Relaxed structures: I4/mmm TiAl3(001) on Fm-3m LaH2(110)

6 cells of TiAl3(001) on 4 of LaH2(110), with [100] along [1-10]; the film is strained by +4.7% and −1.3% in the plane and −0.3% along its normal. The learned potential PET-MAD placed the film on the substrate, for up to three pairs of terminations. DFT then relaxed up to 6 Å on each side of the interface, with the rest of the substrate held and the rest of the film rigid, and the same atoms of each slab alone.

The interface (54 Al, 48 H, 24 La and 18 Ti atoms), relaxed in r2SCAN+rVV10:
144
Lattice="7.9914 0 0 0 11.3015 0 0 0 35.84" pbc="T T F"
H 0.001 1.511 6.606
H 3.997 1.511 6.606
H 3.993 4.144 6.61
H 7.989 4.144 6.61
H 0.001 7.161 6.606
H 3.997 7.161 6.606
H 3.993 9.795 6.61
H 7.989 9.795 6.61
La 2.001 2.832 6.841
La 5.997 2.832 6.841
La 2.001 8.483 6.841
La 5.997 8.483 6.841
La 3.992 0.003 8.581
La 7.988 0.003 8.581
H 1.989 1.391 8.631
H 5.985 1.391 8.631
H 1.993 4.267 8.63
H 5.988 4.267 8.63
La 3.992 5.653 8.581
La 7.988 5.653 8.581
H 1.989 7.042 8.631
H 5.985 7.042 8.631
H 1.993 9.918 8.63
H 5.988 9.918 8.63
H 3.993 1.398 10.627
H 7.988 1.398 10.627
La 1.998 2.827 10.622
La 5.994 2.827 10.622
H 3.991 4.256 10.628
H 7.986 4.256 10.628
H 3.993 7.049 10.627
H 7.988 7.049 10.627
La 1.998 8.478 10.622
La 5.994 8.478 10.622
H 3.991 9.907 10.628
H 7.986 9.907 10.628
H 1.998 7.006 12.531
H 5.994 7.006 12.531
H 1.998 9.95 12.532
H 5.994 9.95 12.532
La 0 0.064 12.603
La 3.996 0.064 12.603
La 0 5.59 12.603
La 3.996 5.59 12.603
H 1.998 1.511 12.727
H 5.994 1.512 12.727
H 1.998 4.143 12.727
H 5.994 4.142 12.728
H 0.001 7.2 14.382
H 3.997 7.2 14.382
H 0.001 9.755 14.381
H 3.997 9.755 14.381
La 1.999 8.477 14.468
La 5.995 8.477 14.468
H 0.001 1.491 14.636
H 3.997 1.491 14.636
H 0.001 4.162 14.635
H 3.997 4.162 14.635
La 1.999 2.826 14.882
La 5.994 2.826 14.882
La 0.003 5.878 16.348
La 3.999 5.878 16.348
La 0.003 11.075 16.349
La 3.999 11.075 16.349
H 2.001 7.355 16.657
H 5.997 7.355 16.657
H 2.001 9.598 16.658
H 5.997 9.598 16.658
H 2.001 1.04 16.791
H 5.997 1.04 16.791
H 2.001 4.611 16.79
H 5.997 4.611 16.79
Ti 2.002 8.476 18.312
Ti 5.997 8.476 18.312
Al 0.004 2.825 18.491
Al 4 2.825 18.491
Ti 2.002 0.935 18.758
Ti 5.998 0.935 18.758
Ti 2.002 4.716 18.758
Ti 5.998 4.716 18.757
Al 0.004 6.655 19.159
Al 4 6.655 19.159
Al 0.004 10.297 19.16
Al 3.999 10.297 19.16
Al 2.002 2.825 20.813
Al 5.998 2.825 20.813
Al 0.004 1.053 20.873
Al 4 1.053 20.873
Al 0.004 4.598 20.872
Al 4 4.598 20.872
Al 2.002 6.56 20.944
Al 5.998 6.56 20.944
Al 2.002 10.393 20.944
Al 5.998 10.393 20.944
Al 0.004 8.476 21.024
Al 4 8.476 21.024
Al 2.002 0.968 23.016
Al 5.998 0.968 23.016
Ti 0.004 2.825 23.023
Ti 4 2.825 23.023
Al 2.002 4.683 23.016
Al 5.998 4.683 23.016
Ti 0.004 6.58 23.005
Ti 4 6.58 23.005
Ti 0.004 10.372 23.005
Ti 4 10.372 23.005
Al 2.002 8.476 23.054
Al 5.998 8.476 23.054
Al 0.004 0.94 25.117
Al 4 0.94 25.117
Al 2.001 2.826 25.14
Al 5.996 2.826 25.14
Al 0.004 4.707 25.117
Al 4 4.707 25.117
Al 2.001 6.593 25.14
Al 5.996 6.593 25.14
Al 0.004 8.474 25.117
Al 4 8.474 25.117
Al 2.001 10.361 25.14
Al 5.996 10.361 25.14
Al 0.006 2.828 27.197
Al 4.002 2.828 27.197
Al 0.006 6.595 27.197
Al 4.002 6.595 27.197
Al 0.006 10.362 27.197
Al 4.002 10.362 27.197
Ti 2.005 0.943 27.271
Ti 6 0.943 27.271
Ti 2.005 4.71 27.271
Ti 6 4.71 27.271
Ti 2.005 8.477 27.271
Ti 6 8.477 27.271
Al 0.004 0.945 29.285
Al 4 0.945 29.285
Al 2.006 2.828 29.287
Al 6.001 2.828 29.287
Al 0.004 4.713 29.285
Al 4 4.713 29.285
Al 2.006 6.595 29.287
Al 6.001 6.595 29.287
Al 0.004 8.48 29.285
Al 4 8.48 29.285
Al 2.006 10.362 29.287
Al 6.001 10.362 29.287

The strained slab of I4/mmm TiAl3(001) alone (54 Al and 18 Ti atoms), relaxed in r2SCAN+rVV10:
72
Lattice="7.9914 0 0 0 11.3015 0 0 0 24" pbc="T T F"
Al 0.002 2.824 6.737
Al 3.998 2.824 6.737
Al 0.002 6.591 6.736
Al 3.998 6.591 6.737
Al 0.002 10.358 6.736
Al 3.998 10.358 6.737
Ti 2 0.941 6.79
Ti 5.996 0.941 6.79
Ti 2 4.708 6.79
Ti 5.996 4.708 6.79
Ti 2 8.475 6.79
Ti 5.996 8.475 6.79
Al 0.002 0.941 8.881
Al 3.998 0.941 8.882
Al 2 2.824 8.869
Al 5.996 2.824 8.869
Al 0.002 4.708 8.881
Al 3.998 4.708 8.881
Al 2 6.591 8.869
Al 5.995 6.591 8.869
Al 0.002 8.475 8.882
Al 3.998 8.475 8.881
Al 2 10.359 8.869
Al 5.995 10.359 8.869
Al 2 0.941 10.986
Al 5.995 0.941 10.986
Ti 0.002 2.825 11.025
Ti 3.998 2.825 11.025
Al 2 4.708 10.986
Al 5.995 4.708 10.986
Ti 0.002 6.592 11.025
Ti 3.998 6.592 11.025
Al 2 8.475 10.986
Al 5.995 8.475 10.986
Ti 0.002 10.359 11.025
Ti 3.998 10.359 11.025
Al 0.002 0.94 13.115
Al 3.998 0.94 13.115
Al 1.998 2.826 13.138
Al 5.994 2.826 13.138
Al 0.002 4.707 13.115
Al 3.998 4.707 13.115
Al 1.998 6.593 13.138
Al 5.994 6.593 13.138
Al 0.002 8.474 13.115
Al 3.998 8.474 13.115
Al 1.998 10.36 13.138
Al 5.994 10.36 13.138
Al 0.004 2.828 15.195
Al 3.999 2.828 15.195
Al 0.004 6.595 15.195
Al 3.999 6.595 15.195
Al 0.004 10.362 15.195
Al 3.999 10.362 15.195
Ti 2.002 0.942 15.268
Ti 5.998 0.942 15.268
Ti 2.002 4.709 15.268
Ti 5.998 4.709 15.268
Ti 2.002 8.476 15.268
Ti 5.998 8.476 15.268
Al 0.002 0.945 17.283
Al 3.997 0.945 17.283
Al 2.003 2.827 17.285
Al 5.999 2.827 17.285
Al 0.002 4.712 17.283
Al 3.997 4.712 17.283
Al 2.003 6.594 17.285
Al 5.999 6.594 17.285
Al 0.002 8.479 17.283
Al 3.997 8.479 17.283
Al 2.003 10.361 17.285
Al 5.999 10.361 17.285

The interface (54 Al, 48 H, 24 La and 18 Ti atoms), relaxed in r2SCAN+rVV10:
144
Lattice="7.9914 0 0 0 11.3015 0 0 0 38.4" pbc="T T F"
H 0.001 1.511 7.482
H 3.997 1.511 7.482
H 3.993 4.144 7.486
H 7.989 4.144 7.486
H 0.001 7.161 7.482
H 3.997 7.161 7.482
H 3.993 9.795 7.486
H 7.989 9.795 7.486
La 2.001 2.832 7.718
La 5.997 2.832 7.718
La 2.001 8.483 7.718
La 5.997 8.483 7.718
La 3.992 0.003 9.457
La 7.988 0.003 9.457
H 1.989 1.391 9.507
H 5.985 1.391 9.507
H 1.993 4.267 9.506
H 5.988 4.267 9.506
La 3.992 5.653 9.457
La 7.988 5.653 9.457
H 1.989 7.042 9.507
H 5.985 7.042 9.507
H 1.993 9.918 9.506
H 5.988 9.918 9.506
H 3.993 1.398 11.503
H 7.988 1.398 11.503
La 1.998 2.827 11.498
La 5.994 2.827 11.498
H 3.991 4.256 11.504
H 7.986 4.256 11.504
H 3.993 7.049 11.503
H 7.988 7.049 11.503
La 1.998 8.478 11.498
La 5.994 8.478 11.498
H 3.991 9.907 11.504
H 7.986 9.907 11.504
La 0.002 0.032 13.442
La 3.998 0.032 13.442
H 2 1.431 13.521
H 5.996 1.431 13.521
H 2 4.234 13.52
H 5.995 4.234 13.52
La 0.002 5.637 13.457
La 3.997 5.637 13.457
H 2 7.034 13.469
H 5.995 7.034 13.469
H 2 9.938 13.462
H 5.996 9.938 13.462
H 0.005 7.11 15.449
H 4.001 7.11 15.449
H 0.005 9.907 15.45
H 4.001 9.907 15.45
H 0.005 1.404 15.524
H 4.001 1.404 15.524
La 2.003 8.504 15.458
La 5.998 8.504 15.458
La 2.003 2.83 15.576
La 5.998 2.83 15.576
H 0.005 4.274 15.561
H 4 4.274 15.561
H 2.005 1.093 17.08
H 6.001 1.093 17.08
H 2.004 4.553 17.122
H 5.999 4.553 17.122
H 2.004 6.913 17.114
H 6 6.913 17.115
H 2.006 10.054 17.149
H 6.001 10.054 17.149
La 0.006 5.794 17.546
La 4.002 5.794 17.546
La 0.008 11.204 17.611
La 4.004 11.204 17.611
Al 0.013 8.867 20.101
Al 4.008 8.867 20.101
Al 2.012 3.335 20.235
Al 6.008 3.335 20.235
Al 2.011 6.97 20.287
Al 6.006 6.97 20.287
Al 2.01 10.847 20.268
Al 6.006 10.847 20.268
Al 0.014 1.511 20.359
Al 4.009 1.511 20.359
Al 0.014 5.112 20.535
Al 4.01 5.112 20.535
Ti 0.014 7.071 22.334
Ti 4.009 7.071 22.334
Al 2.011 8.933 22.283
Al 6.007 8.933 22.283
Ti 0.013 10.804 22.256
Ti 4.009 10.804 22.256
Al 2.012 1.39 22.392
Al 6.008 1.39 22.392
Ti 0.014 3.274 22.405
Ti 4.01 3.274 22.405
Al 2.012 5.176 22.48
Al 6.008 5.176 22.48
Al 0.014 8.945 24.438
Al 4.009 8.945 24.438
Al 0.014 1.381 24.467
Al 4.01 1.381 24.467
Al 2.012 3.272 24.501
Al 6.007 3.272 24.501
Al 0.014 5.18 24.491
Al 4.01 5.18 24.491
Al 2.012 7.077 24.483
Al 6.007 7.077 24.483
Al 2.012 10.805 24.461
Al 6.007 10.805 24.461
Ti 2.012 1.4 26.577
Ti 6.008 1.4 26.577
Al 0.013 3.284 26.641
Al 4.008 3.284 26.641
Ti 2.012 5.167 26.577
Ti 6.008 5.167 26.577
Al 0.013 7.051 26.641
Al 4.008 7.051 26.641
Ti 2.012 8.934 26.577
Ti 6.008 8.934 26.577
Al 0.013 10.818 26.641
Al 4.008 10.818 26.641
Al 0.013 1.397 28.782
Al 4.008 1.397 28.782
Al 2.011 3.283 28.763
Al 6.007 3.283 28.763
Al 0.013 5.165 28.782
Al 4.008 5.165 28.782
Al 2.011 7.051 28.763
Al 6.007 7.051 28.763
Al 0.013 8.932 28.782
Al 4.008 8.932 28.782
Al 2.011 10.818 28.763
Al 6.007 10.818 28.763
Ti 0.012 3.276 30.807
Ti 4.008 3.276 30.807
Ti 0.012 7.043 30.807
Ti 4.008 7.043 30.807
Ti 0.012 10.81 30.807
Ti 4.008 10.81 30.807
Al 2.011 1.394 30.912
Al 6.006 1.394 30.912
Al 2.011 5.161 30.912
Al 6.006 5.161 30.912
Al 2.011 8.929 30.912
Al 6.006 8.929 30.912

The strained slab of I4/mmm TiAl3(001) alone (54 Al and 18 Ti atoms), relaxed in r2SCAN+rVV10:
72
Lattice="7.9914 0 0 0 11.3015 0 0 0 24" pbc="T T F"
Al 0.014 1.434 6.733
Al 4.008 1.434 6.733
Al 2.011 3.319 6.731
Al 6.007 3.318 6.731
Al 0.013 5.201 6.733
Al 4.009 5.201 6.733
Al 2.011 7.086 6.731
Al 6.007 7.085 6.73
Al 0.013 8.969 6.733
Al 4.009 8.968 6.733
Al 2.011 10.852 6.731
Al 6.007 10.853 6.731
Ti 0.013 3.318 8.708
Ti 4.008 3.318 8.708
Ti 0.012 7.085 8.708
Ti 4.008 7.085 8.708
Ti 0.012 10.852 8.708
Ti 4.008 10.852 8.707
Al 2.01 1.435 8.823
Al 6.006 1.435 8.823
Al 2.01 5.202 8.823
Al 6.006 5.202 8.823
Al 2.01 8.969 8.823
Al 6.006 8.969 8.823
Al 0.012 1.435 10.85
Al 4.008 1.435 10.85
Al 0.012 5.202 10.85
Al 4.008 5.202 10.85
Al 0.012 8.969 10.85
Al 4.008 8.969 10.85
Al 2.01 3.319 10.869
Al 6.005 3.319 10.869
Al 2.01 7.086 10.869
Al 6.005 7.086 10.869
Al 2.01 10.853 10.869
Al 6.005 10.853 10.869
Ti 2.01 1.435 12.954
Ti 6.005 1.435 12.954
Al 0.01 3.319 13.017
Al 4.006 3.319 13.017
Ti 2.01 5.203 12.954
Ti 6.005 5.203 12.954
Al 0.01 7.086 13.017
Al 4.006 7.086 13.017
Ti 2.01 8.97 12.954
Ti 6.005 8.97 12.954
Al 0.01 10.853 13.017
Al 4.006 10.853 13.017
Al 2.008 3.319 15.14
Al 6.004 3.319 15.14
Al 2.008 7.086 15.14
Al 6.004 7.086 15.14
Al 2.008 10.853 15.14
Al 6.004 10.853 15.14
Al 0.01 1.433 15.159
Al 4.006 1.433 15.159
Al 0.01 5.2 15.159
Al 4.006 5.2 15.159
Al 0.01 8.967 15.159
Al 4.006 8.967 15.159
Ti 0.01 3.312 17.184
Ti 4.006 3.312 17.184
Ti 0.01 7.079 17.184
Ti 4.006 7.079 17.184
Ti 0.01 10.846 17.184
Ti 4.006 10.846 17.184
Al 2.008 1.43 17.288
Al 6.004 1.43 17.288
Al 2.008 5.197 17.288
Al 6.004 5.197 17.288
Al 2.008 8.964 17.288
Al 6.004 8.964 17.288
